Relaxed structures: Pbam PbZrO3(100) on R-3m Ba3V2O8(01-12)

1 cell of PbZrO3(100) on 2 of Ba3V2O8(01-12), with [001] along [01-1-1]; the film is strained by −2.6% and −4.4% in the plane and +3.2% along its normal. The learned potential PET-MAD placed the film on the substrate, for up to three pairs of terminations. DFT then relaxed up to 6 Å on each side of the interface, with the rest of the substrate held and the rest of the film rigid, and the same atoms of each slab alone.

The interface (24 Ba, 148 O, 28 Pb, 16 V and 28 Zr atoms), relaxed in r2SCAN+rVV10:
244
Lattice="0 7.8337 0 -11.5015 0 0 0 0 56" pbc="T T F"
O -5.763 6.183 7.618
O -0.013 6.183 7.618
Ba -8.633 5.485 8.187
Ba -2.883 5.485 8.187
O -5.784 1.034 8.427
O -0.033 1.034 8.427
V -5.761 7.279 8.91
V -0.01 7.279 8.91
O -10.039 3.849 9.719
O -4.289 3.849 9.719
O -7.213 3.852 9.723
O -1.462 3.852 9.723
Ba -8.619 1.533 9.949
Ba -2.868 1.533 9.949
O -10.054 7.022 9.857
O -7.199 7.007 9.878
O -4.303 7.022 9.857
O -1.448 7.007 9.878
V -5.751 3.64 10.595
V 0 3.64 10.595
O -5.75 2.114 11.354
O 0.001 2.114 11.354
Ba -8.625 5.387 11.704
Ba -2.874 5.387 11.704
O -5.751 4.824 11.843
O 0 4.824 11.843
O -8.628 0.279 12.275
O -2.877 0.279 12.275
Ba -5.75 7.557 12.432
Ba 0.001 7.557 12.432
O -8.625 3.012 12.772
O -2.874 3.012 12.772
V -8.626 1.482 13.497
V -2.875 1.482 13.497
O -10.025 5.928 14.191
O -7.227 5.928 14.191
O -4.274 5.928 14.191
O -1.476 5.928 14.191
Ba -5.751 3.612 14.334
Ba 0 3.612 14.334
O -10.025 1.297 14.476
O -7.227 1.297 14.476
O -4.274 1.297 14.476
O -1.476 1.297 14.476
V -8.626 5.742 15.17
V -2.875 5.742 15.17
O -8.626 4.199 15.892
O -2.875 4.199 15.892
Ba -5.751 7.494 16.183
Ba 0 7.494 16.183
O -8.626 6.955 16.386
O -2.875 6.955 16.386
O -5.751 2.38 16.792
O 0 2.38 16.792
Ba -8.626 1.841 16.995
Ba -2.875 1.841 16.995
O -5.751 5.136 17.286
O 0 5.136 17.286
V -5.751 3.593 18.008
V 0 3.593 18.008
O -10.102 0.205 18.702
O -7.15 0.205 18.702
O -4.352 0.205 18.702
O -1.399 0.205 18.702
Ba -8.626 5.723 18.845
Ba -2.875 5.723 18.845
O -10.102 3.407 18.987
O -7.15 3.407 18.987
O -4.352 3.407 18.987
O -1.399 3.407 18.987
V -5.751 0.019 19.681
V 0 0.019 19.681
O -11.483 6.335 20.445
O -5.769 6.339 20.437
Ba -8.605 1.786 20.659
Ba -2.912 1.793 20.698
O -5.718 1.23 20.887
O -0.022 1.26 20.87
O -2.753 4.508 21.306
O -8.736 4.563 21.436
Ba -11.488 3.925 21.538
Ba -5.761 4.042 21.753
O -8.846 7.296 21.931
O -2.625 7.264 21.874
V -2.783 5.695 22.555
V -8.703 5.767 22.669
O -7.34 2.305 22.937
O -4.146 2.336 23.122
Ba -0.036 7.696 23.081
Ba -5.71 0.015 23.244
O -4.281 5.583 23.307
O -10.1 2.118 23.354
O -1.383 5.383 23.534
O -7.235 5.683 23.528
O -1.465 2.116 23.615
O -10.055 5.548 23.725
V -8.553 2.116 24.107
V -3.004 2.134 24.344
O -8.119 0.673 24.95
O -3.348 0.57 25.038
O -8.61 3.393 25.248
Ba -0.011 3.813 25.26
O -2.908 3.423 25.499
O -4.817 6.083 26.167
Ba -7.832 5.986 26.333
O -5.176 2.116 26.391
Zr -4.52 0.148 26.809
Zr -4.54 4.127 26.773
Pb -1.186 6.84 26.759
Pb -7.433 2.108 27.03
O -6.268 4.266 27.824
O -0.666 4.942 27.819
O -2.94 0.009 27.979
O -6.133 7.81 27.987
O -9.018 4.45 28.203
O -8.928 7.779 28.24
O -3.41 4.133 28.348
O -0.179 0.059 28.351
Pb -10.175 1.772 29.199
Pb -10.187 6.069 29.347
O -7.296 2.165 29.495
Zr -1.676 4.254 29.504
Zr -7.591 4.167 29.643
Zr -7.413 0.14 29.698
Zr -1.724 0.328 29.732
O -1.217 2.296 29.655
Pb -4.646 6.066 29.913
Pb -4.681 2.329 30.029
O -2.145 6.167 30.086
O -7.744 6.081 30.16
O -5.81 4.258 30.891
O -5.866 0.096 31.041
O -9.051 0.595 31.023
O -3.108 0.724 31.193
O -8.897 3.821 31.207
O -3.09 3.803 31.157
O -0.393 0.054 31.308
O -0.37 4.433 31.254
O -4.203 6.134 32.276
Pb -1.728 2.315 32.442
Pb -1.647 6.103 32.414
O -4.983 2.225 32.455
Zr -10.311 0.267 32.586
Zr -10.309 4.185 32.588
Zr -4.558 0.267 32.734
Zr -4.559 4.185 32.731
O -10.735 2.224 32.869
Pb -7.394 6.139 32.907
Pb -7.474 2.229 32.959
O -9.936 6.143 33.002
O -6.11 4.447 34.028
O -6.104 7.828 34.033
O -3.13 0.469 34.179
O -8.889 0.629 34.181
O -8.88 3.819 34.175
O -3.135 3.98 34.179
O -0.161 0.002 34.32
O -0.162 4.456 34.32
Pb -10.291 2.225 35.394
O -7.833 6.14 35.35
Pb -10.371 6.151 35.442
O -7.035 2.225 35.479
Zr -1.704 0.263 35.623
Zr -1.705 4.181 35.621
Zr -7.456 0.265 35.765
Zr -7.456 4.183 35.767
O -1.283 2.224 35.904
Pb -4.619 6.148 35.944
Pb -4.54 2.22 35.992
O -2.084 6.139 36.04
O -5.908 0.006 37.065
O -5.912 4.454 37.068
O -8.88 0.467 37.213
O -3.136 0.634 37.208
O -3.13 3.819 37.214
O -8.887 3.975 37.209
O -0.359 4.443 37.36
O -0.352 7.826 37.354
Pb -1.723 2.228 38.427
O -4.186 6.144 38.382
O -4.983 2.225 38.524
Pb -1.643 6.133 38.479
Zr -10.311 0.267 38.654
Zr -10.309 4.185 38.657
Zr -4.558 0.267 38.803
Zr -4.559 4.185 38.799
O -10.735 2.224 38.938
Pb -7.474 2.229 39.028
Pb -7.394 6.139 38.976
O -9.936 6.143 39.07
O -6.11 4.447 40.096
O -6.104 7.828 40.101
O -3.13 0.469 40.247
O -8.889 0.629 40.25
O -8.88 3.819 40.243
O -3.135 3.98 40.247
O -0.161 0.002 40.389
O -0.162 4.456 40.389
O -7.833 6.14 41.419
Pb -10.291 2.225 41.462
O -7.035 2.225 41.547
Pb -10.371 6.151 41.51
Zr -1.704 0.263 41.692
Zr -1.705 4.181 41.689
Zr -7.456 0.265 41.833
Zr -7.456 4.183 41.835
O -1.283 2.224 41.972
Pb -4.619 6.148 42.013
Pb -4.54 2.22 42.06
O -2.084 6.139 42.109
O -8.894 0.386 43.247
O -3.225 0.628 43.186
O -3.226 3.813 43.185
O -8.899 4.059 43.242
O -6.004 4.505 43.248
O -6.002 7.779 43.244
O -0.459 0.039 43.45
O -0.469 4.404 43.458
O -4.076 6.141 44.337
O -10.731 2.223 44.39
Pb -1.522 2.227 44.411
Pb -1.525 6.141 44.529
O -4.929 2.224 44.71
Zr -10.28 0.269 44.757
Zr -4.533 0.256 44.817
Zr -10.279 4.176 44.756
Zr -4.529 4.192 44.814
Pb -7.54 2.22 44.975
O -10.399 6.139 45.064
Pb -7.421 6.136 45.077
O -8.877 0.797 46.17
O -8.874 3.652 46.168
O -5.969 4.751 46.183
O -5.978 7.531 46.179
O -3.211 4.289 46.447
O -3.224 0.153 46.456
O -0.153 0.571 46.491
O -0.147 3.87 46.495
Pb -9.976 2.226 47.513
Pb -4.932 6.146 47.55
Zr -1.675 0.29 47.636
Zr -1.673 4.149 47.636
O -1.652 6.136 48.267
O -1.75 2.219 48.379

The strained slab of Pbam PbZrO3(100) alone (84 O, 28 Pb and 28 Zr atoms), relaxed in r2SCAN+rVV10:
140
Lattice="0 7.8337 0 -11.5015 0 0 0 0 35.84" pbc="T T F"
O -4.513 2.111 6.766
O -4.583 6.022 6.864
Zr -4.489 0.168 7.493
Pb -8.065 2.597 7.502
Zr -4.648 4.038 7.496
Pb -0.993 6.644 7.477
O -2.791 0.015 8.515
O -6.291 3.797 8.518
O -5.802 0.374 8.839
O -8.673 0.938 8.796
O -0.5 4.955 8.787
O -3.338 4.083 8.901
O -9.064 3.774 9.071
O -0.051 7.737 9.121
Pb -10.323 5.88 10.112
O -7.408 6.115 10.064
Pb -10.269 1.957 10.162
Zr -1.764 4.205 10.228
Zr -7.432 0.267 10.295
Zr -1.704 0.271 10.349
O -1.338 2.248 10.315
Zr -7.486 4.147 10.404
Pb -4.732 6.169 10.576
O -7.009 2.213 10.749
Pb -4.705 2.232 10.701
O -2.185 6.153 10.783
O -5.758 4.413 11.635
O -8.96 0.381 11.727
O -0.152 4.514 11.726
O -5.855 7.822 11.73
O -3.064 0.662 11.909
O -0.347 0.02 11.959
O -2.97 3.836 11.971
O -8.783 4.074 11.961
O -4.132 6.142 13.046
O -4.979 2.223 13.146
Pb -1.698 6.082 13.067
Pb -1.786 2.204 13.177
Zr -10.307 0.265 13.276
Zr -10.305 4.183 13.279
Zr -4.555 0.265 13.425
Zr -4.556 4.183 13.421
O -10.731 2.223 13.56
Pb -7.39 6.137 13.598
Pb -7.47 2.227 13.65
O -9.933 6.141 13.693
O -6.107 4.445 14.719
O -6.1 7.827 14.723
O -3.127 0.467 14.87
O -8.885 0.627 14.872
O -8.877 3.817 14.866
O -3.132 3.978 14.87
O -0.157 0.001 15.011
O -0.158 4.454 15.011
O -7.829 6.139 16.041
Pb -10.287 2.223 16.085
Pb -10.367 6.149 16.133
O -7.031 2.224 16.17
Zr -1.701 0.261 16.314
Zr -1.702 4.179 16.312
Zr -7.452 0.264 16.456
Zr -7.452 4.181 16.458
O -1.279 2.222 16.595
Pb -4.615 6.146 16.635
Pb -4.537 2.218 16.683
O -2.081 6.137 16.731
O -5.904 0.005 17.756
O -5.908 4.452 17.759
O -8.876 0.465 17.903
O -3.133 0.632 17.899
O -3.126 3.818 17.904
O -8.883 3.974 17.9
O -0.348 7.824 18.045
O -0.355 4.442 18.051
Pb -1.719 2.227 19.118
O -4.182 6.142 19.073
O -4.979 2.223 19.214
Pb -1.639 6.131 19.17
Zr -10.307 0.265 19.345
Zr -10.305 4.183 19.348
Zr -4.555 0.265 19.493
Zr -4.556 4.183 19.49
O -10.731 2.223 19.628
Pb -7.47 2.227 19.719
Pb -7.39 6.137 19.667
O -9.933 6.141 19.761
O -6.107 4.445 20.787
O -6.1 7.827 20.792
O -3.127 0.467 20.938
O -8.885 0.627 20.941
O -8.877 3.817 20.934
O -3.132 3.978 20.938
O -0.157 0.001 21.079
O -0.158 4.454 21.079
O -7.829 6.139 22.11
Pb -10.287 2.223 22.153
O -7.031 2.224 22.238
Pb -10.367 6.149 22.201
Zr -1.701 0.261 22.383
Zr -1.702 4.179 22.38
Zr -7.452 0.264 22.524
Zr -7.452 4.181 22.526
O -1.279 2.222 22.663
Pb -4.615 6.146 22.704
Pb -4.537 2.218 22.751
O -2.081 6.137 22.799
O -8.891 0.384 23.938
O -3.221 0.627 23.876
O -3.222 3.812 23.876
O -8.896 4.057 23.933
O -6 4.504 23.939
O -5.998 7.777 23.935
O -0.456 0.037 24.14
O -0.466 4.402 24.149
O -4.073 6.14 25.028
O -10.727 2.221 25.081
Pb -1.518 2.225 25.102
Pb -1.521 6.139 25.22
Zr -10.277 0.267 25.448
O -4.926 2.222 25.401
Zr -10.275 4.174 25.446
Zr -4.529 0.254 25.508
Zr -4.525 4.19 25.505
Pb -7.536 2.219 25.666
O -10.395 6.138 25.755
Pb -7.418 6.134 25.768
O -8.873 0.795 26.861
O -8.871 3.65 26.859
O -5.965 4.749 26.874
O -5.974 7.53 26.87
O -3.22 0.152 27.147
O -3.208 4.288 27.137
O -0.149 0.569 27.182
O -0.144 3.868 27.186
Pb -9.972 2.224 28.204
Pb -4.928 6.144 28.241
Zr -1.671 0.288 28.327
Zr -1.67 4.147 28.327
O -1.648 6.134 28.958
O -1.747 2.217 29.07

The interface (24 Ba, 148 O, 28 Pb, 16 V and 28 Zr atoms), relaxed in r2SCAN+rVV10:
244
Lattice="0 7.8337 0 -11.5015 0 0 0 0 56" pbc="T T F"
O -5.763 6.183 7.428
O -0.013 6.183 7.428
Ba -8.633 5.485 7.996
Ba -2.883 5.485 7.996
O -5.784 1.034 8.236
O -0.033 1.034 8.236
V -5.761 7.279 8.719
V -0.01 7.279 8.719
O -10.039 3.849 9.528
O -4.289 3.849 9.528
O -7.213 3.852 9.532
O -1.462 3.852 9.532
O -10.054 7.022 9.666
O -7.199 7.007 9.688
O -4.303 7.022 9.666
O -1.448 7.007 9.688
Ba -8.619 1.533 9.758
Ba -2.868 1.533 9.758
V -5.751 3.64 10.405
V 0 3.64 10.405
O -5.75 2.114 11.164
O 0.001 2.114 11.164
Ba -8.625 5.387 11.513
Ba -2.874 5.387 11.513
O -5.751 4.824 11.652
O 0 4.824 11.652
O -8.628 0.279 12.084
O -2.877 0.279 12.084
Ba -5.75 7.557 12.242
Ba 0.001 7.557 12.242
O -8.625 3.012 12.581
O -2.874 3.012 12.581
V -8.626 1.482 13.307
V -2.875 1.482 13.307
O -10.025 5.928 14.001
O -7.227 5.928 14.001
O -4.274 5.928 14.001
O -1.476 5.928 14.001
Ba -5.751 3.612 14.143
Ba 0 3.612 14.143
O -10.025 1.297 14.286
O -7.227 1.297 14.286
O -4.274 1.297 14.286
O -1.476 1.297 14.286
V -8.626 5.742 14.979
V -2.875 5.742 14.979
O -8.626 4.199 15.702
O -2.875 4.199 15.702
Ba -5.751 7.494 15.992
Ba 0 7.494 15.992
O -8.626 6.955 16.196
O -2.875 6.955 16.196
O -5.751 2.38 16.602
O 0 2.38 16.602
Ba -8.626 1.841 16.805
Ba -2.875 1.841 16.805
O -5.751 5.136 17.096
O 0 5.136 17.096
V -5.751 3.593 17.818
V 0 3.593 17.818
O -10.102 0.205 18.512
O -7.15 0.205 18.512
O -4.352 0.205 18.512
O -1.399 0.205 18.512
Ba -8.626 5.723 18.654
Ba -2.875 5.723 18.654
O -10.102 3.407 18.797
O -7.15 3.407 18.797
O -4.352 3.407 18.797
O -1.399 3.407 18.797
V -5.751 0.019 19.49
V 0 0.019 19.49
O -5.758 6.327 20.233
O -0.025 6.323 20.213
Ba -2.914 1.78 20.511
Ba -8.608 1.77 20.556
O -11.469 1.227 20.709
O -5.73 1.231 20.71
O -8.645 4.475 21.099
O -2.988 4.518 21.137
Ba -11.498 3.97 21.212
Ba -5.77 3.94 21.468
O -8.532 7.218 21.619
O -2.968 7.252 21.656
V -8.63 5.67 22.339
V -2.932 5.708 22.376
O -1.519 2.384 22.864
O -7.304 2.167 22.985
Ba -5.885 7.705 23.02
Ba -0.073 7.813 23.027
O -7.211 5.416 23.236
O -10.134 5.524 23.154
O -1.427 5.527 23.165
O -9.924 2.265 23.338
O -4.325 2.056 23.439
O -4.316 5.475 23.366
V -2.712 1.991 24.066
V -8.454 2.06 24.223
Ba -0.066 3.98 24.638
O -2.186 0.513 24.677
O -8.197 0.428 24.807
O -2.613 3.187 25.277
O -7.902 3.35 25.305
Ba -5.222 3.91 25.46
O -9.89 1.954 26.148
O -9.54 5.808 26.223
Zr -9.233 7.787 26.67
Zr -9.237 3.917 26.883
Pb -0.742 1.748 27.082
Pb -1.051 5.985 27.16
O -11.088 3.868 27.677
O -10.889 0.048 27.844
O -7.912 0.008 28.064
O -5.183 3.537 28.077
O -2.095 7.59 28.297
O -8.113 4.053 28.433
O -2.26 4.512 28.396
O -4.868 0.32 28.497
Pb -3.725 2.166 29.129
O -0.728 2.006 29.381
O -0.215 5.925 29.5
Pb -3.636 6.258 29.472
Zr -6.509 0.087 29.556
Zr -6.41 3.955 29.609
Zr -0.811 4.005 29.772
O -6.156 5.937 29.847
Zr -0.694 0.018 29.855
Pb -9.41 2.018 29.996
O -6.912 2.015 30.098
Pb -9.296 5.855 30.088
O -10.563 3.823 30.957
O -10.639 0.262 31.11
O -4.941 3.605 31.164
O -2.126 7.627 31.238
O -7.798 4.316 31.326
O -7.843 7.567 31.293
O -5.089 0.303 31.359
O -2.008 4.159 31.366
O -9.008 2.018 32.359
Pb -6.409 1.999 32.408
Pb -6.519 5.989 32.447
O -9.737 5.928 32.545
Zr -3.562 0.054 32.679
Zr -3.564 3.97 32.676
Zr -9.314 0.055 32.821
Zr -9.313 3.97 32.824
Pb -0.647 2.008 32.998
O -3.988 5.927 32.959
Pb -0.727 5.932 33.05
O -3.189 2.012 33.092
O -10.865 0.316 34.118
O -10.858 3.698 34.123
O -7.885 4.172 34.269
O -2.142 4.332 34.272
O -2.133 7.522 34.265
O -7.89 7.683 34.269
O -4.916 0.325 34.41
O -4.915 3.706 34.41
O -1.086 2.01 35.441
Pb -3.624 2.021 35.532
Pb -3.544 5.928 35.484
O -0.288 5.928 35.569
Zr -6.46 0.05 35.711
Zr -6.459 3.966 35.714
Zr -0.709 0.052 35.857
Zr -0.709 3.969 35.855
Pb -9.373 2.017 36.035
O -6.037 5.927 35.994
O -6.839 2.009 36.13
Pb -9.295 5.923 36.082
O -10.666 0.324 37.158
O -10.662 3.71 37.156
O -2.133 4.17 37.303
O -7.891 4.337 37.298
O -7.884 7.523 37.304
O -2.14 7.679 37.299
O -5.107 3.695 37.444
O -5.113 0.313 37.45
O -8.941 2.013 38.472
Pb -6.478 5.932 38.518
Pb -6.397 2.002 38.57
O -9.737 5.928 38.614
Zr -3.562 0.054 38.747
Zr -3.564 3.97 38.744
Zr -9.314 0.055 38.889
Zr -9.313 3.97 38.893
O -3.988 5.927 39.028
Pb -0.647 2.008 39.066
Pb -0.727 5.932 39.118
O -3.189 2.012 39.161
O -10.865 0.316 40.187
O -10.858 3.698 40.191
O -7.885 4.172 40.338
O -2.142 4.332 40.34
O -2.133 7.522 40.334
O -7.89 7.683 40.338
O -4.916 0.325 40.479
O -4.915 3.706 40.479
O -1.086 2.01 41.509
Pb -3.624 2.021 41.601
Pb -3.544 5.928 41.553
O -0.288 5.928 41.638
Zr -6.46 0.05 41.78
Zr -6.459 3.966 41.782
Zr -0.709 0.052 41.926
Zr -0.709 3.969 41.924
Pb -9.373 2.017 42.103
O -6.037 5.927 42.063
O -6.839 2.009 42.199
Pb -9.295 5.923 42.151
O -10.698 0.378 43.215
O -10.705 3.641 43.222
O -7.919 4.331 43.309
O -7.919 7.515 43.308
O -2.162 4.191 43.361
O -2.162 7.66 43.367
O -5.142 0.26 43.561
O -5.136 3.754 43.553
O -8.915 2.011 44.488
Pb -6.529 5.929 44.517
Pb -6.4 2.011 44.594
O -9.759 5.928 44.6
Zr -3.509 0.009 44.813
Zr -3.509 4.018 44.805
Zr -9.369 0.072 44.946
Zr -9.379 3.949 44.953
O -4.092 5.926 45.21
O -3.499 2.012 45.273
Pb -0.597 2.016 45.367
Pb -0.577 5.949 45.561
O -10.919 0.261 46.14
O -10.912 3.736 46.156
O -7.869 4.101 46.334
O -7.853 7.769 46.324
O -2.316 4.263 46.495
O -2.283 7.545 46.471
O -4.953 0.267 46.847
O -4.977 3.752 46.837
Pb -3.523 2.057 47.525
Pb -3.446 5.936 47.558
Zr -6.632 0.069 47.793
Zr -6.649 3.961 47.799
O -6.511 5.931 48.442
O -6.707 2.013 48.501

The strained slab of Pbam PbZrO3(100) alone (84 O, 28 Pb and 28 Zr atoms), relaxed in r2SCAN+rVV10:
140
Lattice="0 7.8337 0 -11.5015 0 0 0 0 35.84" pbc="T T F"
O -9.07 2.024 6.725
O -9.289 5.946 6.763
Zr -9.198 0.079 7.423
Zr -9.142 3.977 7.399
Pb -0.857 5.955 7.642
Pb -0.853 2.18 7.682
O -10.867 0.253 8.376
O -10.814 3.773 8.35
O -1.961 4.16 8.658
O -2.054 7.553 8.719
O -7.987 4.146 8.917
O -7.984 7.759 8.908
O -4.951 3.7 9.039
O -4.878 0.275 9.135
Pb -3.747 6.104 9.675
O -0.777 2.024 9.94
Pb -3.743 2.097 9.92
O -0.259 5.928 9.94
Zr -6.485 0.093 10.286
Zr -6.448 3.982 10.262
Zr -0.801 0.027 10.366
Zr -0.811 4.033 10.403
Pb -9.446 2.024 10.585
O -6.037 5.952 10.638
O -6.932 2.033 10.721
Pb -9.321 5.929 10.697
O -10.682 0.21 11.617
O -10.663 3.825 11.605
O -2.189 7.64 11.789
O -2.146 4.209 11.851
O -7.876 4.345 11.933
O -7.888 7.54 11.921
O -5.135 0.409 12.023
O -5.09 3.609 11.97
O -9.113 2.022 12.955
Pb -6.448 2.036 13.097
Pb -6.534 5.95 13.096
O -9.772 5.939 13.154
Zr -3.597 0.065 13.287
Zr -3.599 3.981 13.284
Zr -9.349 0.066 13.429
Zr -9.348 3.981 13.433
Pb -0.682 2.019 13.606
O -4.023 5.938 13.568
O -3.224 2.023 13.7
Pb -0.762 5.943 13.658
O -10.9 0.327 14.726
O -10.893 3.709 14.731
O -7.92 4.183 14.878
O -2.176 4.343 14.88
O -2.168 7.533 14.873
O -7.925 7.694 14.878
O -4.951 0.336 15.019
O -4.95 3.717 15.019
O -1.121 2.021 16.049
Pb -3.659 2.032 16.14
Pb -3.578 5.939 16.093
O -0.323 5.939 16.177
Zr -6.495 0.061 16.319
Zr -6.494 3.977 16.322
Zr -0.744 0.063 16.465
Zr -0.744 3.979 16.463
Pb -9.408 2.028 16.643
O -6.072 5.938 16.602
O -6.874 2.019 16.739
Pb -9.33 5.934 16.69
O -10.701 0.335 17.767
O -10.697 3.721 17.764
O -2.168 4.181 17.911
O -7.926 4.348 17.907
O -7.919 7.534 17.912
O -2.175 7.69 17.907
O -5.148 0.324 18.059
O -5.141 3.706 18.052
O -8.975 2.024 19.081
Pb -6.512 5.943 19.126
Pb -6.432 2.013 19.178
O -9.772 5.939 19.222
Zr -3.597 0.065 19.355
Zr -3.599 3.981 19.352
Zr -9.349 0.066 19.498
Zr -9.348 3.981 19.501
O -4.023 5.938 19.636
Pb -0.682 2.019 19.674
Pb -0.762 5.943 19.726
O -3.224 2.023 19.769
O -10.9 0.327 20.795
O -10.893 3.709 20.8
O -7.92 4.183 20.946
O -2.176 4.343 20.948
O -2.168 7.533 20.942
O -7.925 7.694 20.946
O -4.951 0.336 21.087
O -4.95 3.717 21.087
O -1.121 2.021 22.117
Pb -3.659 2.032 22.209
Pb -3.578 5.939 22.161
O -0.323 5.939 22.246
Zr -6.495 0.061 22.388
Zr -6.494 3.977 22.39
Zr -0.744 0.063 22.534
Zr -0.744 3.979 22.532
Pb -9.408 2.028 22.711
O -6.072 5.938 22.671
O -6.874 2.019 22.807
Pb -9.33 5.934 22.759
O -10.732 0.389 23.824
O -10.74 3.652 23.831
O -7.954 4.342 23.918
O -7.954 7.526 23.916
O -2.197 4.202 23.969
O -2.196 7.671 23.975
O -5.177 0.271 24.169
O -5.17 3.765 24.161
O -8.95 2.022 25.096
Pb -6.564 5.94 25.125
Pb -6.435 2.022 25.203
O -9.794 5.939 25.208
Zr -3.544 0.02 25.421
Zr -3.544 4.029 25.413
Zr -9.404 0.083 25.554
Zr -9.414 3.96 25.561
O -4.127 5.938 25.818
O -3.534 2.023 25.882
Pb -0.632 2.027 25.975
Pb -0.612 5.96 26.169
O -10.954 0.272 26.748
O -10.947 3.747 26.764
O -7.903 4.112 26.943
O -7.888 7.78 26.933
O -2.351 4.274 27.103
O -2.318 7.556 27.079
O -5.012 3.763 27.445
O -4.988 0.278 27.455
Pb -3.558 2.068 28.133
Pb -3.48 5.947 28.166
Zr -6.667 0.08 28.401
Zr -6.684 3.972 28.407
O -6.742 2.024 29.109
O -6.546 5.942 29.05
